Relaxed surfaces of YMoO3 (Pnma)

Miller indices refer to the conventional cell with roughly a = 5.9 Å, b = 8.1 Å, c = 5.5 Å. A slab's termination, or an adsorbate's site, needn't be the most stable one. Unless it was free, the lattice is the bulk crystal's, which may come from another functional.

A (100) slab with H2O added as an adsorbate (2 H, 16 Mo, 49 O and 16 Y atoms), relaxed in r2SCAN+U with the first 24 atoms held:
83
Lattice="5.4317 7.8515 0 -5.4317 7.8515 0 0 0 26.2247" pbc="T T F"
O 0.745 4.095 6.661
O -4.687 7.68 6.661
O 0.745 7.68 6.661
O 0.745 11.946 6.661
O -2.18 5.888 7.091
O 3.252 5.887 7.092
Y 0.013 1.962 7.307
Y 0.014 9.813 7.306
Mo 2.561 3.992 7.555
Mo -2.871 7.784 7.555
Mo 2.561 7.783 7.555
Mo 2.561 11.843 7.555
Y -0.101 5.888 7.658
Y -0.1 13.738 7.658
O -3.397 9.813 7.92
O 2.035 9.813 7.919
O -1.074 3.377 8.674
O -1.074 8.398 8.674
O 4.357 8.398 8.674
O -1.074 11.229 8.674
O 1.903 4.326 9.415
O -3.529 7.45 9.415
O 1.902 7.449 9.414
O 1.902 12.178 9.414
O -0.635 5.885 9.927
O -0.641 13.738 9.915
Y -2.507 9.815 10.045
Y 2.922 9.804 10.049
Mo 0.067 3.921 10.389
Mo -5.359 7.837 10.39
Mo 0.062 7.849 10.386
Mo 0.078 11.787 10.39
O 0.792 1.953 10.78
Y -2.728 5.897 10.837
Y 2.735 5.891 10.819
O 0.783 9.818 10.771
O -1.563 3.343 11.596
O 3.823 8.336 11.563
O -1.588 8.392 11.592
O -1.592 11.252 11.57
O 1.169 12.354 12.119
O 1.097 4.428 12.153
O -4.305 7.319 12.154
O 1.079 7.384 12.172
Y -0.021 1.892 12.915
O -1.889 5.876 12.918
O 3.473 5.875 12.95
Y -0.057 9.816 12.906
Mo -2.633 3.895 13.315
Mo -2.642 7.856 13.346
Mo 2.772 7.852 13.335
Mo -2.659 11.749 13.322
Y 0.239 5.901 13.607
O 2.028 9.812 13.712
Y 0.189 13.718 13.713
O -3.381 9.793 13.781
O -0.764 11.526 14.239
O 4.632 8.073 14.285
O -1.013 3.161 14.526
O -0.982 8.504 14.526
O 1.573 4.511 14.953
O -3.758 7.308 15.071
O 1.684 7.279 15.054
O 1.695 12.22 15.081
O -0.824 5.834 15.568
Y 2.608 10.056 15.931
O -0.559 13.754 15.962
Mo -0.029 0.134 16.122
Y -2.657 9.597 16.051
Mo -0.126 11.641 16.146
Mo -0.101 3.962 16.2
Mo -0.076 7.702 16.228
Y 2.723 5.737 16.376
Y -2.719 5.838 16.506
O 0.655 1.958 16.627
O 0.542 9.747 16.583
O -1.977 11.492 16.938
O 3.504 8.237 17.148
O -1.958 3.814 17.16
O -1.953 7.834 17.167
O 0.846 5.912 17.61
H 3.626 8.529 18.057
H 0.614 5.915 18.54

A (100) slab with H2O added as an adsorbate (2 H, 16 Mo, 49 O and 16 Y atoms), relaxed in r2SCAN+U with the first 24 atoms held:
83
Lattice="5.4317 7.8515 0 -5.4317 7.8515 0 0 0 26.2247" pbc="T T F"
O 0.745 4.095 6.661
O -4.687 7.68 6.661
O 0.745 7.68 6.661
O 0.745 11.946 6.661
O -2.18 5.888 7.091
O 3.252 5.887 7.092
Y 0.013 1.962 7.307
Y 0.014 9.813 7.306
Mo 2.561 3.992 7.555
Mo -2.871 7.784 7.555
Mo 2.561 7.783 7.555
Mo 2.561 11.843 7.555
Y -0.101 5.888 7.658
Y -0.1 13.738 7.658
O -3.397 9.813 7.92
O 2.035 9.813 7.919
O -1.074 3.377 8.674
O -1.074 8.398 8.674
O 4.357 8.398 8.674
O -1.074 11.229 8.674
O 1.903 4.326 9.415
O -3.529 7.45 9.415
O 1.902 7.449 9.414
O 1.902 12.178 9.414
O -0.647 5.886 9.916
O -0.638 13.738 9.926
Y -2.513 9.809 10.047
Y 2.929 9.815 10.043
Mo 0.074 3.937 10.391
Mo -5.367 7.846 10.388
Mo 0.07 7.835 10.385
Mo 0.065 11.779 10.387
O 0.781 1.966 10.776
Y -2.705 5.886 10.822
Y 2.707 5.898 10.841
O 0.791 9.807 10.764
O -1.596 3.402 11.573
O -1.6 8.356 11.558
O 3.842 8.387 11.587
O -1.58 11.224 11.577
O 1.153 4.506 12.123
O 1.121 7.32 12.152
O -4.341 7.351 12.166
O 1.09 12.268 12.17
Y -0.066 1.96 12.909
O -1.946 5.881 12.945
O 3.547 5.882 12.944
Y -0.003 9.764 12.89
Mo -2.655 3.903 13.334
Mo -2.65 7.859 13.323
Mo 2.789 7.858 13.346
Mo -2.642 11.761 13.306
Y 0.245 13.743 13.647
Y 0.186 5.876 13.706
O -3.4 9.817 13.696
O 2.058 9.799 13.789
O -0.772 3.646 14.266
O -0.805 8.141 14.292
O -0.966 11.104 14.446
O 4.457 8.473 14.501
O 1.608 12.353 14.995
O 1.695 4.377 15.085
O -3.726 7.313 15.053
O 1.68 7.268 15.057
O -0.703 13.662 15.681
O -0.618 5.936 15.919
Y -2.871 10.031 15.909
Y 2.846 9.637 16.048
Mo -0.002 7.983 16.11
Mo -0.142 3.859 16.166
Mo -0.094 11.686 16.173
Mo -0.035 15.599 16.253
Y -2.74 5.801 16.434
Y 2.782 5.837 16.48
O 0.51 1.944 16.577
O 0.729 9.786 16.636
O -1.967 3.696 16.998
O -1.882 8.292 17.129
O -1.932 11.606 17.126
O 3.485 7.855 17.151
O -4.396 6.508 17.765
H -1.773 8.591 18.038
H -4.611 6.688 18.68

A (100) slab with NH3 added as an adsorbate (3 H, 16 Mo, 1 N, 48 O and 16 Y atoms), relaxed in r2SCAN+U with the first 24 atoms held:
84
Lattice="5.4317 7.8515 0 -5.4317 7.8515 0 0 0 26.2247" pbc="T T F"
O 0.745 4.095 6.661
O -4.687 7.68 6.661
O 0.745 7.68 6.661
O 0.745 11.946 6.661
O -2.18 5.888 7.091
O 3.252 5.887 7.092
Y 0.013 1.962 7.307
Y 0.014 9.813 7.306
Mo 2.561 3.992 7.555
Mo -2.871 7.784 7.555
Mo 2.561 7.783 7.555
Mo 2.561 11.843 7.555
Y -0.101 5.888 7.658
Y -0.1 13.738 7.658
O -3.397 9.813 7.92
O 2.035 9.813 7.919
O -1.074 3.377 8.674
O -1.074 8.398 8.674
O 4.357 8.398 8.674
O -1.074 11.229 8.674
O 1.903 4.326 9.415
O -3.529 7.45 9.415
O 1.902 7.449 9.414
O 1.902 12.178 9.414
O -0.647 5.885 9.92
O -0.641 13.74 9.926
Y -2.508 9.816 10.044
Y 2.929 9.812 10.043
Mo 0.073 3.933 10.39
Mo -5.367 7.843 10.392
Mo 0.068 7.837 10.384
Mo 0.067 11.785 10.383
O 0.791 1.961 10.782
Y -2.713 5.888 10.827
Y 2.71 5.894 10.845
O 0.789 9.811 10.763
O -1.589 3.392 11.57
O -1.598 8.373 11.568
O 3.839 8.382 11.587
O -1.589 11.246 11.575
O 1.145 4.484 12.128
O 1.121 7.319 12.143
O 1.124 12.299 12.142
O -4.353 7.344 12.178
Y -0.034 1.946 12.91
O -1.929 5.893 12.947
Y -0.014 9.8 12.879
O 3.515 5.898 12.973
Mo -2.64 3.908 13.322
Mo -2.657 7.864 13.324
Mo 2.771 7.875 13.344
Mo -2.649 11.768 13.326
Y 0.212 5.882 13.682
Y 0.221 13.703 13.671
O -3.372 9.816 13.773
O 2.047 9.819 13.775
O -0.767 3.61 14.256
O -0.829 8.246 14.317
O -0.842 11.331 14.334
O 4.448 8.461 14.486
O -3.804 7.295 15.015
O 1.635 12.337 15.001
O 1.676 4.453 15.062
O 1.653 7.32 15.078
O -0.66 5.888 15.814
O -0.634 13.712 15.802
Y 2.716 9.669 16.033
Y -2.782 9.861 16.013
Mo -0.135 3.839 16.142
Mo -0.148 7.928 16.174
Mo 5.362 7.854 16.243
Mo -0.104 11.671 16.165
Y -2.695 5.855 16.351
Y 2.778 5.879 16.426
O 0.585 1.974 16.644
O 0.611 9.789 16.63
O -1.97 3.704 17
O -1.994 8.037 17.065
O -1.918 11.595 17.088
O 3.476 7.933 17.152
N -4.531 7.51 18.332
H -3.542 7.794 18.316
H -5.052 8.272 18.76
H 0.773 14.557 18.937

A (100) slab with NH3 added as an adsorbate (3 H, 16 Mo, 1 N, 48 O and 16 Y atoms), relaxed in r2SCAN+U with the first 24 atoms held:
84
Lattice="5.4317 7.8515 0 -5.4317 7.8515 0 0 0 26.2247" pbc="T T F"
O 0.745 4.095 6.661
O -4.687 7.68 6.661
O 0.745 7.68 6.661
O 0.745 11.946 6.661
O -2.18 5.888 7.091
O 3.252 5.887 7.092
Y 0.013 1.962 7.307
Y 0.014 9.813 7.306
Mo 2.561 3.992 7.555
Mo -2.871 7.784 7.555
Mo 2.561 7.783 7.555
Mo 2.561 11.843 7.555
Y -0.101 5.888 7.658
Y -0.1 13.738 7.658
O -3.397 9.813 7.92
O 2.035 9.813 7.919
O -1.074 3.377 8.674
O -1.074 8.398 8.674
O 4.357 8.398 8.674
O -1.074 11.229 8.674
O 1.903 4.326 9.415
O -3.529 7.45 9.415
O 1.902 7.449 9.414
O 1.902 12.178 9.414
O -0.649 5.885 9.916
O -0.64 13.739 9.925
Y -2.514 9.81 10.045
Y 2.929 9.813 10.041
Mo 0.073 3.936 10.391
Mo -5.367 7.844 10.39
Mo 0.068 7.834 10.384
Mo 0.066 11.783 10.386
O 0.78 1.964 10.777
Y -2.71 5.887 10.825
Y 2.709 5.899 10.841
O 0.79 9.808 10.76
O -1.593 3.394 11.574
O -1.603 8.358 11.556
O 3.836 8.379 11.581
O -1.587 11.234 11.569
O 1.149 4.509 12.123
O -4.347 7.349 12.178
O 1.114 7.319 12.152
O 1.097 12.28 12.168
Y -0.067 1.945 12.909
O -1.941 5.882 12.945
Y 0.003 9.772 12.881
O 3.548 5.883 12.957
Mo -2.65 3.902 13.333
Mo -2.647 7.859 13.324
Mo 2.786 7.855 13.343
Mo -2.644 11.765 13.299
Y 0.184 5.875 13.704
O -3.394 9.819 13.691
Y 0.241 13.739 13.673
O 2.06 9.798 13.792
O -0.771 3.632 14.274
O -0.807 8.174 14.295
O -0.924 11.182 14.394
O 4.463 8.444 14.485
O 1.621 12.343 14.998
O 1.698 4.372 15.089
O 1.676 7.249 15.052
O -3.696 7.34 15.08
O -0.63 13.647 15.76
O -0.645 5.948 15.913
Y -2.895 10.014 15.9
Y 2.874 9.628 16.04
Mo -0.002 7.977 16.11
Mo -0.147 3.879 16.172
Mo -0.079 11.625 16.163
Mo -0.009 15.616 16.291
Y -2.761 5.785 16.447
Y 2.81 5.827 16.459
O 0.498 1.964 16.586
O 0.761 9.768 16.652
O -1.964 3.692 17.005
O 3.483 7.844 17.143
O -1.908 11.574 17.116
O -1.846 8.345 17.163
N -4.353 6.734 17.947
H -1.663 8.732 18.027
H 0.391 14.084 18.504
H -3.95 7.405 18.597

A (100) slab (16 Mo, 48 O and 16 Y atoms), relaxed in r2SCAN+U with the first 24 atoms held:
80
Lattice="5.4317 7.8515 0 -5.4317 7.8515 0 0 0 26.2247" pbc="T T F"
O 0.745 4.095 6.661
O -4.687 7.68 6.661
O 0.745 7.68 6.661
O 0.745 11.946 6.661
O -2.18 5.888 7.091
O 3.252 5.887 7.092
Y 0.013 1.962 7.307
Y 0.014 9.813 7.306
Mo 2.561 3.992 7.555
Mo -2.871 7.784 7.555
Mo 2.561 7.783 7.555
Mo 2.561 11.843 7.555
Y -0.101 5.888 7.658
Y -0.1 13.738 7.658
O -3.397 9.813 7.92
O 2.035 9.813 7.919
O -1.074 3.377 8.674
O -1.074 8.398 8.674
O 4.357 8.398 8.674
O -1.074 11.229 8.674
O 1.903 4.326 9.415
O -3.529 7.45 9.415
O 1.902 7.449 9.414
O 1.902 12.178 9.414
O -0.644 5.888 9.923
O -0.644 13.739 9.923
Y -2.502 9.813 10.044
Y 2.93 9.813 10.043
Mo 0.068 3.936 10.388
Mo -5.363 7.839 10.388
Mo 0.069 7.839 10.388
Mo 0.068 11.787 10.388
O 0.793 1.962 10.771
Y -2.72 5.888 10.837
Y 2.712 5.888 10.836
O 0.793 9.813 10.77
O -1.593 3.396 11.577
O -1.593 8.38 11.577
O 3.839 8.381 11.575
O -1.594 11.247 11.576
O 1.121 4.453 12.149
O -4.308 7.319 12.145
O 1.122 7.322 12.147
O 1.124 12.305 12.146
Y -0.006 1.964 12.886
Y -0.003 9.813 12.886
O -1.922 5.888 12.953
O 3.508 5.887 12.952
Mo -2.648 3.915 13.335
Mo -2.648 7.862 13.334
Mo 2.785 7.862 13.334
Mo -2.647 11.765 13.334
Y 0.214 5.889 13.679
Y 0.214 13.738 13.678
O -3.361 9.813 13.799
O 2.073 9.814 13.8
O -0.818 3.518 14.314
O 4.62 8.25 14.306
O -0.816 8.256 14.31
O -0.811 11.378 14.306
O 1.641 4.471 15.048
O -3.791 7.303 15.049
O 1.641 7.301 15.046
O 1.644 12.322 15.052
O -0.682 5.891 15.801
O -0.681 13.739 15.803
Y -2.819 9.812 16.063
Y 2.62 9.821 16.063
Mo -0.154 3.862 16.17
Mo -0.152 7.92 16.167
Mo 5.275 7.917 16.167
Mo -0.154 11.709 16.167
Y -2.702 5.892 16.417
Y 2.729 5.887 16.414
O 0.532 1.963 16.63
O 0.542 9.814 16.633
O -1.969 3.76 17.066
O -1.97 8.024 17.062
O 3.459 8.022 17.058
O -1.97 11.605 17.06
